Relaxed structures from a DFT study of Sn on Al's site at the inversion domain boundary of the type IDB* on (10-10) in AlN (P63mc)

They can include metastable forms and reference structures, such as a clean host or a free molecule. Learned potentials proposed many of the starting structures, and made any amorphous part.

A guest at one site (Al167N168Sn, charge +1), relaxed in r2SCAN:
336
Lattice="9.3213 0 0 0 9.9579 0 0 0 37.7299" pbc="T T T"
N 3.12 3.038 0.849
N 9.308 3.038 0.849
Al 3.121 4.931 0.842
Al 6.214 4.934 0.85
Al 9.307 4.931 0.842
Al 3.139 9.906 0.801
Al 6.214 9.914 0.846
Al 9.288 9.906 0.801
N 6.214 3.031 0.859
N 0.004 8.011 0.862
N 3.102 8.011 0.862
N 6.214 8.017 0.863
N 1.553 0.591 1.626
Al 1.553 2.502 1.715
Al 1.553 7.366 1.711
N 4.655 0.539 1.765
N 7.773 0.539 1.765
Al 4.664 2.447 1.751
Al 7.764 2.447 1.751
N 1.553 5.484 1.754
N 4.662 5.525 1.76
N 7.766 5.525 1.76
Al 4.663 7.42 1.751
Al 7.765 7.42 1.751
N 4.671 3.039 3.548
N 7.756 3.039 3.548
Al 4.673 4.933 3.549
Al 7.754 4.933 3.549
N 1.553 2.994 3.555
Al 1.553 4.918 3.556
N 1.553 7.874 3.554
N 4.655 8.01 3.557
N 7.773 8.01 3.557
Sn 1.553 9.926 3.557
Al 4.705 9.907 3.555
Al 7.722 9.907 3.555
N 6.214 0.55 4.469
N 3.217 0.594 4.527
N 9.21 0.594 4.527
Al 6.214 2.449 4.458
Al 3.137 2.503 4.474
Al 9.29 2.503 4.474
N 3.112 5.485 4.46
N 6.214 5.527 4.457
N 9.316 5.485 4.46
Al 3.141 7.363 4.474
Al 6.214 7.419 4.459
Al 9.287 7.363 4.474
N 6.214 3.045 6.249
N 3.108 8.022 6.24
N 6.214 8.026 6.245
N 9.32 8.022 6.24
N 3.11 3.049 6.266
N 9.318 3.049 6.266
Al 3.109 4.933 6.284
Al 6.214 4.937 6.267
Al 9.318 4.933 6.284
Al 3.131 9.907 6.326
Al 6.214 9.915 6.28
Al 9.296 9.907 6.326
N 1.553 0.538 7.124
N 4.673 0.544 7.15
N 7.755 0.544 7.15
Al 1.553 2.464 7.136
Al 4.667 2.466 7.142
Al 7.761 2.466 7.142
N 1.553 5.524 7.125
N 4.663 5.523 7.126
N 7.765 5.523 7.126
Al 1.553 7.438 7.129
Al 4.666 7.439 7.133
Al 7.761 7.439 7.133
Al 1.553 0.646 9.027
Al 4.666 0.65 9.037
Al 7.762 0.65 9.037
N 1.553 2.563 9.002
N 4.662 2.569 9.009
N 7.766 2.569 9.009
Al 1.553 5.626 9.02
Al 4.661 5.624 9.021
Al 7.767 5.624 9.021
N 1.553 7.549 8.996
N 4.661 7.546 8.999
N 7.767 7.546 8.999
N 0 0.059 9.878
N 3.107 0.059 9.878
N 6.214 0.058 9.889
Al 0 3.15 9.88
Al 3.106 3.15 9.88
Al 6.214 3.153 9.885
N 0.001 5.039 9.874
N 3.106 5.039 9.874
N 6.214 5.041 9.877
Al -0.001 8.127 9.877
Al 3.107 8.127 9.877
Al 6.214 8.127 9.879
Al 0 0.658 11.686
Al 3.106 0.658 11.686
Al 6.214 0.658 11.692
N 0 2.555 11.667
N 3.106 2.555 11.667
N 6.214 2.555 11.67
Al 0 5.637 11.683
Al 3.107 5.637 11.683
Al 6.214 5.637 11.685
N 0 7.533 11.664
N 3.107 7.533 11.664
N 6.214 7.533 11.667
N 1.553 0.063 12.563
N 4.659 0.064 12.565
N 7.769 0.064 12.565
Al 1.553 3.143 12.572
Al 4.66 3.143 12.573
Al 7.768 3.143 12.573
N 1.553 5.043 12.562
N 4.66 5.043 12.562
N 7.768 5.043 12.562
Al 1.553 8.121 12.57
Al 4.66 8.121 12.571
Al 7.768 8.121 12.571
Al 1.553 0.653 14.367
Al 4.66 0.653 14.367
Al 7.768 0.653 14.367
N 1.553 2.552 14.356
N 4.66 2.552 14.357
N 7.768 2.552 14.357
Al 1.553 5.632 14.365
Al 4.66 5.632 14.365
Al 7.768 5.632 14.365
N 1.553 7.531 14.355
N 4.66 7.531 14.356
N 7.768 7.531 14.356
N 0 0.062 15.252
N 3.106 0.062 15.252
N 6.214 0.062 15.252
Al 0 3.142 15.259
Al 3.107 3.142 15.259
Al 6.214 3.142 15.259
N 0 5.041 15.251
N 3.107 5.041 15.251
N 6.214 5.041 15.251
Al 0 8.12 15.259
Al 3.107 8.12 15.259
Al 6.214 8.12 15.258
N 0 2.551 17.045
N 3.107 2.551 17.045
N 6.214 2.551 17.045
N 0 7.53 17.045
N 3.107 7.53 17.045
N 6.214 7.53 17.044
Al 0 0.652 17.051
Al 3.107 0.652 17.051
Al 6.214 0.652 17.051
Al 0 5.631 17.05
Al 3.107 5.63 17.05
Al 6.214 5.631 17.05
N 1.553 0.061 17.94
N 4.66 0.061 17.94
N 7.768 0.061 17.94
Al 1.553 3.141 17.945
Al 4.66 3.141 17.945
Al 7.768 3.141 17.945
N 1.553 5.04 17.94
N 4.66 5.04 17.939
N 7.768 5.04 17.939
Al 1.553 8.12 17.945
Al 4.66 8.12 17.944
Al 7.768 8.12 17.944
Al 1.553 0.651 19.736
Al 4.66 0.651 19.736
Al 7.768 0.651 19.736
N 1.553 2.551 19.734
N 4.66 2.551 19.733
N 7.768 2.551 19.733
Al 1.553 5.63 19.736
Al 4.66 5.63 19.736
Al 7.768 5.63 19.736
N 1.553 7.53 19.733
N 4.66 7.53 19.733
N 7.768 7.53 19.733
N 0 0.062 20.628
N 3.107 0.062 20.628
N 6.214 0.062 20.628
Al 0 3.142 20.63
Al 3.107 3.142 20.63
Al 6.214 3.142 20.63
N 0 5.041 20.628
N 3.107 5.041 20.628
N 6.214 5.041 20.628
Al 0 8.12 20.629
Al 3.107 8.12 20.629
Al 6.214 8.12 20.629
Al 0 0.651 22.423
Al 3.107 0.651 22.423
Al 6.214 0.651 22.423
N 0 2.552 22.422
N 3.107 2.552 22.422
N 6.214 2.552 22.422
Al 0 5.63 22.423
Al 3.107 5.63 22.423
Al 6.214 5.63 22.423
N 0 7.531 22.422
N 3.107 7.531 22.422
N 6.214 7.531 22.422
N 1.553 0.063 23.316
N 4.66 0.063 23.316
N 7.767 0.063 23.316
Al 1.553 3.146 23.31
Al 4.66 3.146 23.31
Al 7.767 3.146 23.31
N 1.553 5.042 23.317
N 4.66 5.042 23.317
N 7.767 5.042 23.317
Al 1.553 8.125 23.31
Al 4.66 8.125 23.31
Al 7.767 8.125 23.31
Al 1.553 0.658 25.113
Al 4.66 0.658 25.113
Al 7.767 0.658 25.113
N 1.553 2.547 25.107
N 4.66 2.547 25.107
N 7.767 2.547 25.107
Al 1.553 5.637 25.113
Al 4.66 5.637 25.114
Al 7.767 5.637 25.114
N 1.553 7.526 25.107
N 4.66 7.526 25.107
N 7.767 7.526 25.107
N 0 0.075 25.978
N 3.107 0.075 25.978
N 6.214 0.075 25.978
Al 0 3.134 25.97
Al 3.107 3.134 25.97
Al 6.214 3.134 25.97
N 0 5.054 25.979
N 3.107 5.054 25.979
N 6.214 5.054 25.979
Al 0 8.113 25.97
Al 3.107 8.113 25.97
Al 6.214 8.113 25.97
N 0 3.037 27.854
N 3.107 3.037 27.854
N 6.214 3.037 27.854
Al 0 4.957 27.854
Al 3.107 4.957 27.854
Al 6.214 4.957 27.854
N 0 8.016 27.854
N 3.107 8.016 27.854
N 6.214 8.016 27.854
Al 0 9.936 27.853
Al 3.107 9.936 27.853
Al 6.214 9.936 27.853
N 1.553 0.564 28.726
N 4.66 0.564 28.725
N 7.768 0.564 28.725
Al 1.553 2.453 28.71
Al 4.66 2.453 28.709
Al 7.768 2.453 28.709
N 1.553 5.543 28.727
N 4.66 5.543 28.726
N 7.768 5.543 28.726
Al 1.553 7.432 28.71
Al 4.66 7.432 28.71
Al 7.767 7.432 28.71
N 1.553 3.045 30.517
N 4.66 3.045 30.516
N 7.768 3.045 30.516
Al 1.553 4.942 30.514
Al 4.66 4.942 30.513
Al 7.768 4.942 30.513
N 1.553 8.024 30.518
N 4.66 8.024 30.517
N 7.768 8.024 30.517
Al 1.553 9.921 30.512
Al 4.66 9.921 30.511
Al 7.768 9.921 30.511
N -0.001 0.555 31.41
N 3.107 0.555 31.41
N 6.214 0.556 31.408
Al -0.001 2.456 31.4
Al 3.107 2.456 31.4
Al 6.214 2.456 31.399
N 0 5.534 31.413
N 3.107 5.534 31.413
N 6.214 5.534 31.412
Al -0.001 7.435 31.401
Al 3.107 7.435 31.401
Al 6.214 7.434 31.4
N -0.001 3.043 33.206
N 3.107 3.043 33.206
N 6.214 3.044 33.203
Al -0.001 4.942 33.196
Al 3.107 4.942 33.196
Al 6.214 4.942 33.195
N -0.001 8.022 33.207
N 3.107 8.022 33.207
N 6.214 8.022 33.206
Al 3.107 9.921 33.192
Al 6.214 9.92 33.188
Al 9.32 9.921 33.192
N 1.553 0.553 34.096
N 4.663 0.553 34.095
N 7.764 0.553 34.095
Al 1.553 2.453 34.088
Al 4.662 2.453 34.087
Al 7.766 2.453 34.087
N 1.553 5.531 34.104
N 4.661 5.532 34.103
N 7.767 5.532 34.103
Al 1.553 7.43 34.089
Al 4.661 7.43 34.089
Al 7.766 7.43 34.089
N 1.553 3.038 35.896
N 4.663 3.04 35.893
N 7.764 3.04 35.893
Al 1.553 4.938 35.884
Al 4.663 4.939 35.883
Al 7.765 4.939 35.883
N 1.553 8.018 35.897
N 4.662 8.018 35.897
N 7.765 8.018 35.897
Al 1.553 9.917 35.872
Al 4.668 9.917 35.871
Al 7.76 9.917 35.871
N 3.114 0.55 36.771
N 6.214 0.548 36.795
N 9.313 0.55 36.771
Al 3.112 2.451 36.771
Al 6.214 2.45 36.781
Al 9.316 2.451 36.771
N 3.108 5.528 36.793
N 6.214 5.527 36.797
N 9.32 5.528 36.793
Al 3.109 7.424 36.774
Al 6.214 7.426 36.784
Al 9.319 7.424 36.774

A guest at one site (Al167N168Sn, charge +1), relaxed in r2SCAN:
336
Lattice="9.3213 0 0 0 9.9579 0 0 0 37.7299" pbc="T T T"
N -0.001 2.992 0.864
N 3.118 3.037 0.858
N 6.202 3.038 0.858
Al -0.001 4.915 0.865
Al 3.119 4.931 0.858
Al 6.2 4.931 0.858
N -0.001 7.872 0.864
N 3.101 8.008 0.867
N 6.219 8.008 0.867
Sn -0.001 9.922 0.863
Al 3.152 9.904 0.862
Al 6.168 9.904 0.862
N 4.66 0.547 1.778
N 1.663 0.591 1.835
N 7.656 0.591 1.835
Al 4.66 2.449 1.772
Al 1.583 2.503 1.787
Al 7.737 2.503 1.787
N 1.558 5.483 1.769
N 4.66 5.525 1.767
N 7.762 5.483 1.769
Al 1.587 7.364 1.788
Al 4.66 7.419 1.774
Al 7.733 7.364 1.788
N 1.555 3.039 3.577
N 4.66 3.035 3.561
N 7.764 3.039 3.577
Al 1.555 4.934 3.588
Al 4.66 4.938 3.571
Al 7.765 4.934 3.588
N 1.554 8.012 3.554
N 4.66 8.017 3.56
N 7.766 8.012 3.554
Al 1.578 9.909 3.627
Al 4.66 9.917 3.584
Al 7.742 9.909 3.627
N -0.001 0.543 4.456
N 3.119 0.551 4.483
N 6.201 0.551 4.483
Al -0.001 2.446 4.471
Al 3.113 2.449 4.476
Al 6.207 2.449 4.476
N -0.001 5.528 4.46
N 3.109 5.529 4.461
N 6.211 5.529 4.461
Al -0.001 7.421 4.466
Al 3.112 7.422 4.47
Al 6.208 7.422 4.47
N -0.001 8.029 6.247
N -0.001 3.048 6.253
N 3.108 3.051 6.257
N 6.212 3.051 6.257
Al -0.001 4.939 6.276
Al 3.108 4.94 6.277
Al 6.212 4.94 6.277
N 3.107 8.029 6.251
N 6.213 8.029 6.251
Al -0.001 9.918 6.283
Al 3.112 9.918 6.292
Al 6.208 9.918 6.292
N 1.552 0.547 7.128
N 4.66 0.547 7.14
N 7.767 0.547 7.128
Al 1.554 2.468 7.134
Al 4.66 2.468 7.14
Al 7.766 2.468 7.134
N 1.553 5.525 7.125
N 4.66 5.526 7.127
N 7.767 5.525 7.125
Al 1.553 7.444 7.131
Al 4.66 7.444 7.134
Al 7.767 7.444 7.131
Al 1.553 0.647 9.021
Al 4.66 0.648 9.027
Al 7.767 0.647 9.021
N 1.553 2.567 9.002
N 4.66 2.568 9.007
N 7.767 2.567 9.002
Al 1.553 5.625 9.017
Al 4.66 5.625 9.019
Al 7.767 5.625 9.017
N 1.553 7.546 8.999
N 4.66 7.546 9.001
N 7.767 7.546 8.999
N -0.001 0.059 9.875
N 3.105 0.059 9.877
N 6.215 0.059 9.877
Al -0.001 3.149 9.875
Al 3.106 3.15 9.877
Al 6.214 3.15 9.877
N -0.001 5.039 9.873
N 3.106 5.039 9.874
N 6.214 5.039 9.874
Al -0.001 8.128 9.874
Al 3.106 8.128 9.874
Al 6.214 8.128 9.875
Al -0.001 0.658 11.68
Al 3.106 0.658 11.681
Al 6.214 0.658 11.681
N -0.001 2.555 11.665
N 3.106 2.555 11.666
N 6.214 2.555 11.666
Al -0.001 5.637 11.679
Al 3.106 5.637 11.679
Al 6.214 5.637 11.679
N -0.001 7.534 11.664
N 3.106 7.534 11.664
N 6.214 7.534 11.664
N 1.552 0.064 12.561
N 4.66 0.064 12.561
N 7.768 0.064 12.561
Al 1.553 3.143 12.567
Al 4.66 3.143 12.567
Al 7.767 3.143 12.567
N 1.553 5.043 12.56
N 4.66 5.043 12.56
N 7.767 5.043 12.56
Al 1.553 8.121 12.566
Al 4.66 8.121 12.566
Al 7.767 8.121 12.566
Al 1.553 0.653 14.361
Al 4.66 0.653 14.361
Al 7.767 0.653 14.361
N 1.553 2.553 14.354
N 4.66 2.553 14.354
N 7.767 2.552 14.354
Al 1.553 5.632 14.36
Al 4.66 5.632 14.36
Al 7.767 5.632 14.36
N 1.553 7.531 14.354
N 4.66 7.531 14.353
N 7.767 7.531 14.354
N -0.001 0.062 15.249
N 3.106 0.062 15.249
N 6.214 0.062 15.249
N -0.001 5.041 15.249
N 3.106 5.041 15.249
N 6.214 5.041 15.249
Al -0.001 3.142 15.254
Al 3.106 3.142 15.254
Al 6.214 3.142 15.254
Al -0.001 8.121 15.254
Al 3.106 8.121 15.253
Al 6.214 8.121 15.253
Al -0.001 0.652 17.046
Al 3.107 0.652 17.045
Al 6.214 0.652 17.045
N -0.001 2.551 17.043
N 3.106 2.551 17.043
N 6.214 2.551 17.043
Al -0.001 5.631 17.045
Al 3.107 5.631 17.045
Al 6.214 5.631 17.045
N -0.001 7.53 17.042
N 3.107 7.53 17.042
N 6.214 7.53 17.042
N 1.553 0.062 17.938
N 4.66 0.062 17.938
N 7.767 0.062 17.938
Al 1.553 3.142 17.94
Al 4.66 3.142 17.94
Al 7.767 3.142 17.94
N 1.553 5.041 17.937
N 4.66 5.041 17.937
N 7.767 5.041 17.937
Al 1.553 8.12 17.939
Al 4.66 8.12 17.939
Al 7.767 8.12 17.939
Al 1.553 0.652 19.731
Al 4.66 0.652 19.731
Al 7.767 0.652 19.731
N 1.553 2.552 19.731
N 4.66 2.552 19.731
N 7.767 2.552 19.731
Al 1.553 5.631 19.731
Al 4.66 5.631 19.731
Al 7.767 5.631 19.731
N 1.553 7.531 19.731
N 4.66 7.531 19.731
N 7.767 7.531 19.731
N -0.001 0.063 20.626
N 3.106 0.063 20.626
N 6.214 0.063 20.626
Al -0.001 3.142 20.624
Al 3.107 3.142 20.624
Al 6.214 3.142 20.624
N -0.001 5.042 20.626
N 3.106 5.042 20.626
N 6.214 5.042 20.626
Al -0.001 8.121 20.624
Al 3.106 8.121 20.624
Al 6.214 8.121 20.624
Al -0.001 0.652 22.418
Al 3.106 0.652 22.418
Al 6.214 0.652 22.418
N -0.001 2.553 22.42
N 3.106 2.553 22.42
N 6.214 2.553 22.42
Al -0.001 5.631 22.418
Al 3.106 5.631 22.418
Al 6.214 5.631 22.418
N -0.001 7.532 22.42
N 3.106 7.532 22.42
N 6.214 7.532 22.42
N 1.553 0.065 23.314
N 4.66 0.065 23.314
N 7.767 0.065 23.314
Al 1.553 3.147 23.305
Al 4.66 3.147 23.305
Al 7.767 3.147 23.305
N 1.553 5.044 23.315
N 4.66 5.044 23.315
N 7.767 5.044 23.315
Al 1.553 8.126 23.305
Al 4.66 8.126 23.305
Al 7.767 8.126 23.305
Al 1.553 0.659 25.108
Al 4.66 0.659 25.108
Al 7.767 0.659 25.108
N 1.553 2.548 25.105
N 4.66 2.548 25.106
N 7.767 2.548 25.105
Al 1.553 5.638 25.109
Al 4.66 5.638 25.109
Al 7.767 5.638 25.109
N 1.553 7.527 25.105
N 4.66 7.527 25.105
N 7.767 7.527 25.105
N -0.001 0.076 25.977
N 3.106 0.076 25.976
N 6.214 0.076 25.976
Al -0.001 3.135 25.966
Al 3.106 3.136 25.965
Al 6.214 3.136 25.965
N -0.001 5.056 25.978
N 3.106 5.056 25.977
N 6.214 5.056 25.977
Al -0.001 8.114 25.966
Al 3.106 8.114 25.965
Al 6.214 8.114 25.965
Al 3.106 4.958 27.849
Al 6.214 4.958 27.849
Al -0.001 9.937 27.848
Al 3.106 9.937 27.847
Al 6.214 9.937 27.847
N -0.001 3.038 27.853
N 3.106 3.038 27.852
N 6.214 3.038 27.852
Al -0.001 4.958 27.85
N -0.001 8.017 27.853
N 3.106 8.017 27.853
N 6.214 8.017 27.853
N 1.553 0.564 28.723
N 4.66 0.564 28.721
N 7.767 0.564 28.723
Al 1.553 2.454 28.705
Al 4.66 2.454 28.703
Al 7.767 2.454 28.705
N 1.553 5.543 28.726
N 4.66 5.543 28.725
N 7.767 5.543 28.726
Al 1.553 7.432 28.706
Al 4.66 7.432 28.705
Al 7.767 7.432 28.706
N 1.553 3.044 30.516
N 4.66 3.045 30.513
N 7.767 3.044 30.516
Al 1.553 4.941 30.511
Al 4.66 4.941 30.509
Al 7.767 4.941 30.511
N 1.553 8.023 30.517
N 4.66 8.023 30.516
N 7.767 8.023 30.517
Al 1.554 9.92 30.506
Al 4.66 9.919 30.502
Al 7.766 9.92 30.506
N -0.001 0.554 31.406
N 3.109 0.554 31.405
N 6.211 0.554 31.405
Al -0.001 2.455 31.396
Al 3.108 2.455 31.395
Al 6.212 2.455 31.395
N -0.001 5.532 31.414
N 3.107 5.532 31.412
N 6.213 5.532 31.412
Al -0.001 7.432 31.398
Al 3.107 7.432 31.398
Al 6.213 7.432 31.398
N -0.001 3.038 33.206
N 3.11 3.041 33.202
N 6.21 3.041 33.202
Al -0.001 4.938 33.195
Al 3.109 4.939 33.194
Al 6.211 4.939 33.194
N -0.001 8.019 33.207
N 3.108 8.018 33.207
N 6.211 8.018 33.207
Al -0.001 9.917 33.183
Al 3.114 9.917 33.181
Al 6.206 9.917 33.181
N 1.56 0.549 34.08
N 4.66 0.548 34.104
N 7.759 0.549 34.08
Al 1.558 2.451 34.081
Al 4.66 2.45 34.09
Al 7.762 2.451 34.081
N 1.554 5.528 34.103
N 4.66 5.527 34.107
N 7.766 5.528 34.103
Al 1.555 7.424 34.084
Al 4.66 7.426 34.094
Al 7.765 7.424 34.084
Al 1.586 9.905 35.84
Al 7.734 9.905 35.84
N 1.566 3.037 35.888
N 4.66 3.031 35.898
N 7.754 3.037 35.888
Al 1.567 4.93 35.881
Al 4.66 4.933 35.889
Al 7.753 4.93 35.881
N 1.549 8.01 35.901
N 4.66 8.016 35.903
N 7.771 8.01 35.901
Al 4.66 9.913 35.885
N -0.001 0.59 36.665
N 3.101 0.538 36.804
N 6.219 0.538 36.804
Al 3.11 2.446 36.791
Al 6.21 2.446 36.791
Al -0.001 2.502 36.755
N -0.001 5.483 36.793
N 3.108 5.524 36.799
N 6.212 5.524 36.799
Al -0.001 7.364 36.751
Al 3.109 7.419 36.792
Al 6.211 7.419 36.792

A guest at one site (Al167N168Sn, charge +1), relaxed in r2SCAN:
336
Lattice="9.3213 0 0 0 9.9579 0 0 0 37.7299" pbc="T T T"
N 0 3.04 0.863
N 3.107 3.04 0.863
N 6.214 3.04 0.863
Al 0 4.94 0.86
Al 3.107 4.94 0.86
Al 6.214 4.94 0.86
N 0 8.019 0.863
N 3.107 8.019 0.863
N 6.214 8.019 0.863
Al 0 9.918 0.86
Al 3.107 9.918 0.86
Al 6.214 9.918 0.86
N 1.553 0.55 1.757
N 4.661 0.55 1.757
N 7.768 0.55 1.757
Al 1.553 2.449 1.753
Al 4.661 2.449 1.753
Al 7.768 2.449 1.753
N 1.553 5.529 1.758
N 4.661 5.529 1.758
N 7.768 5.529 1.758
Al 1.553 7.428 1.753
Al 4.661 7.428 1.753
Al 7.768 7.428 1.753
Al 1.553 4.939 3.547
Al 4.661 4.939 3.547
Al 7.768 4.939 3.547
Al 1.553 9.918 3.546
Al 4.661 9.918 3.546
Al 7.768 9.918 3.546
N 1.553 3.039 3.551
N 4.661 3.039 3.551
N 7.768 3.039 3.551
N 1.553 8.018 3.551
N 4.661 8.018 3.551
N 7.768 8.017 3.551
N 0 0.548 4.446
N 3.107 0.548 4.445
N 6.214 0.548 4.445
Al 0 2.445 4.434
Al 3.107 2.445 4.434
Al 6.214 2.445 4.434
N 0 5.527 4.447
N 3.107 5.527 4.446
N 6.214 5.527 4.446
Al 0 7.424 4.434
Al 3.107 7.424 4.434
Al 6.214 7.424 4.434
N 0 3.043 6.237
N 3.107 3.044 6.236
N 6.215 3.044 6.236
Al 0 4.933 6.238
Al 3.107 4.933 6.238
Al 6.214 4.933 6.238
N 0 8.022 6.237
N 3.107 8.022 6.237
N 6.214 8.022 6.237
Al 0 9.912 6.237
Al 3.107 9.911 6.236
Al 6.214 9.911 6.236
N 1.554 0.537 7.107
N 4.661 0.537 7.105
N 7.767 0.537 7.107
Al 1.554 2.457 7.094
Al 4.661 2.458 7.093
Al 7.768 2.457 7.094
N 1.553 5.514 7.11
N 4.661 5.514 7.109
N 7.768 5.514 7.11
Al 1.554 7.435 7.095
Al 4.661 7.434 7.093
Al 7.768 7.435 7.095
Al 1.554 0.634 8.976
Al 4.661 0.635 8.972
Al 7.767 0.634 8.976
N 1.554 2.554 8.985
N 4.661 2.554 8.983
N 7.767 2.554 8.985
Al 1.554 5.614 8.98
Al 4.661 5.613 8.978
Al 7.767 5.614 8.98
N 1.554 7.533 8.985
N 4.661 7.532 8.982
N 7.767 7.533 8.985
Al 0 3.14 9.834
Al 3.108 3.14 9.835
Al 6.213 3.14 9.835
Al 0 8.118 9.834
Al 3.109 8.117 9.833
Al 6.213 8.117 9.833
N 0 0.05 9.852
N 3.11 0.049 9.851
N 6.211 0.049 9.851
N 0 5.03 9.86
N 3.108 5.029 9.859
N 6.214 5.029 9.859
Al 0 0.654 11.63
Al 3.115 0.655 11.628
Al 6.206 0.655 11.628
Al 0 5.633 11.642
Al 3.11 5.632 11.641
Al 6.212 5.632 11.641
N 0 7.531 11.65
N 3.11 7.528 11.646
N 6.211 7.528 11.646
N 0 2.551 11.65
N 3.109 2.551 11.65
N 6.212 2.551 11.65
N 1.561 0.062 12.523
N 4.661 0.063 12.547
N 7.76 0.062 12.523
Al 1.555 3.144 12.525
Al 4.661 3.143 12.536
Al 7.766 3.144 12.525
N 1.555 5.042 12.546
N 4.661 5.043 12.55
N 7.767 5.042 12.546
Al 1.559 8.118 12.522
Al 4.661 8.118 12.532
Al 7.763 8.118 12.522
Al 1.586 0.665 14.283
Al 4.661 0.657 14.329
Al 7.735 0.665 14.283
N 1.549 2.56 14.345
N 4.661 2.554 14.346
N 7.772 2.56 14.345
Al 1.568 5.64 14.325
Al 4.661 5.638 14.333
Al 7.754 5.64 14.325
N 1.567 7.533 14.331
N 4.661 7.54 14.341
N 7.755 7.533 14.331
N 0 0.022 15.107
N 3.102 0.074 15.247
N 6.22 0.074 15.247
Al 0 3.206 15.194
Al 3.11 3.151 15.235
Al 6.212 3.151 15.235
N 3.109 5.047 15.243
N 6.213 5.047 15.243
N 0 5.088 15.236
Al 0 8.068 15.198
Al 3.111 8.124 15.234
Al 6.211 8.124 15.234
Sn 0 0.649 17.036
Al 3.152 0.668 17.035
Al 6.169 0.668 17.035
N 3.102 2.563 17.041
N 6.219 2.563 17.041
N 0 2.699 17.037
Al 3.12 5.641 17.031
Al 6.201 5.641 17.031
Al 0 5.656 17.037
N 3.118 7.534 17.031
N 6.203 7.534 17.031
N 0 7.58 17.037
Al 4.661 3.153 17.948
N 4.661 5.046 17.94
N 1.559 5.088 17.942
N 7.763 5.088 17.942
Al 4.661 8.122 17.945
N 1.664 0.022 18.008
N 7.657 0.022 18.008
N 4.661 0.067 17.951
Al 1.588 3.207 17.962
Al 7.734 3.207 17.962
Al 1.584 8.069 17.961
Al 7.737 8.069 17.961
N 1.555 2.561 19.728
N 4.661 2.556 19.734
N 7.767 2.561 19.728
Al 4.661 5.636 19.743
N 4.661 7.537 19.734
Al 1.579 0.665 19.799
Al 4.661 0.657 19.756
Al 7.743 0.665 19.799
Al 1.556 5.64 19.76
Al 7.765 5.64 19.76
N 1.556 7.533 19.75
N 7.765 7.533 19.75
N 0 0.072 20.63
Al 0 3.149 20.645
Al 3.113 3.148 20.649
Al 6.208 3.148 20.649
N 0 5.044 20.634
N 3.109 5.044 20.635
N 6.212 5.044 20.635
Al 0 8.124 20.649
N 3.119 0.064 20.656
N 6.202 0.064 20.656
Al 3.113 8.121 20.654
Al 6.208 8.121 20.654
N 0 2.551 22.424
N 3.107 2.552 22.429
N 6.214 2.552 22.429
Al 0 5.631 22.444
Al 3.109 5.629 22.445
Al 6.213 5.629 22.445
N 0 7.533 22.429
N 3.109 7.529 22.433
N 6.212 7.529 22.433
Al 0 0.651 22.451
Al 3.113 0.651 22.459
Al 6.209 0.651 22.459
N 1.553 0.061 23.327
N 4.661 0.059 23.338
N 7.768 0.061 23.327
Al 1.553 3.144 23.332
Al 4.661 3.144 23.335
Al 7.768 3.144 23.332
N 1.553 5.04 23.324
N 4.661 5.039 23.326
N 7.768 5.04 23.324
Al 1.554 8.121 23.334
Al 4.661 8.12 23.339
Al 7.767 8.121 23.334
Al 1.553 0.65 25.141
Al 4.661 0.651 25.146
Al 7.768 0.65 25.141
N 1.553 2.54 25.114
N 4.661 2.54 25.117
N 7.768 2.54 25.114
Al 1.554 5.629 25.137
Al 4.661 5.629 25.139
Al 7.768 5.629 25.137
N 1.554 7.518 25.117
N 4.661 7.517 25.12
N 7.768 7.518 25.117
N 0 0.065 25.99
N 3.106 0.065 25.992
N 6.216 0.065 25.992
Al 0 3.125 25.993
Al 3.107 3.124 25.994
Al 6.215 3.124 25.994
N 0 5.044 25.988
N 3.107 5.043 25.989
N 6.215 5.043 25.989
Al 0 8.103 25.995
Al 3.107 8.103 25.996
Al 6.215 8.103 25.996
N 0 3.025 27.863
N 3.107 3.025 27.864
N 6.214 3.025 27.864
Al 0 4.946 27.877
Al 3.107 4.946 27.878
Al 6.214 4.946 27.878
N 0 8.004 27.865
N 3.107 8.004 27.866
N 6.214 8.004 27.866
Al 0 9.924 27.879
Al 3.107 9.924 27.88
Al 6.215 9.924 27.88
N 1.553 0.554 28.738
N 4.661 0.553 28.737
N 7.768 0.554 28.738
Al 1.553 2.443 28.735
Al 4.661 2.443 28.734
Al 7.768 2.443 28.735
N 1.553 5.532 28.736
N 4.661 5.532 28.736
N 7.768 5.532 28.736
Al 1.553 7.421 28.735
Al 4.661 7.421 28.735
Al 7.768 7.421 28.735
N 1.553 3.037 30.527
N 4.661 3.037 30.527
N 7.768 3.037 30.527
Al 1.553 4.934 30.538
Al 4.661 4.934 30.538
Al 7.768 4.934 30.538
N 1.553 8.016 30.527
N 4.661 8.016 30.527
N 7.768 8.016 30.527
Al 1.553 9.913 30.539
Al 4.661 9.913 30.539
Al 7.768 9.913 30.539
N 0 0.549 31.423
N 3.107 0.549 31.422
N 6.214 0.549 31.422
Al 0 2.449 31.426
Al 3.107 2.449 31.425
Al 6.214 2.449 31.425
N 0 5.528 31.422
N 3.107 5.528 31.422
N 6.214 5.528 31.422
Al 0 7.428 31.426
Al 3.107 7.428 31.426
Al 6.214 7.428 31.426
N 0 3.039 33.216
N 3.107 3.039 33.216
N 6.214 3.039 33.216
Al 0 4.938 33.219
Al 3.107 4.938 33.219
Al 6.214 4.938 33.219
N 0 8.018 33.216
N 3.107 8.018 33.216
N 6.214 8.018 33.216
Al 0 9.917 33.22
Al 3.107 9.917 33.219
Al 6.214 9.917 33.219
N 1.554 0.55 34.111
N 4.661 0.55 34.111
N 7.768 0.55 34.111
Al 1.554 2.45 34.112
Al 4.661 2.45 34.112
Al 7.768 2.45 34.112
N 1.554 5.529 34.111
N 4.661 5.529 34.111
N 7.768 5.529 34.111
Al 1.554 7.429 34.113
Al 4.661 7.429 34.113
Al 7.768 7.429 34.113
N 1.554 3.04 35.904
N 4.661 3.04 35.904
N 7.768 3.04 35.904
Al 1.554 4.94 35.904
Al 4.661 4.94 35.904
Al 7.768 4.94 35.904
N 1.554 8.019 35.904
N 4.661 8.019 35.904
N 7.768 8.019 35.904
Al 1.554 9.919 35.904
Al 4.661 9.919 35.904
Al 7.768 9.919 35.904
N 0 0.551 36.799
N 3.107 0.551 36.799
N 6.214 0.551 36.799
Al 0 2.45 36.798
Al 3.107 2.45 36.798
Al 6.214 2.45 36.798
N 0 5.53 36.799
N 3.107 5.53 36.799
N 6.214 5.53 36.799
Al 0 7.429 36.798
Al 3.107 7.429 36.798
Al 6.214 7.429 36.798
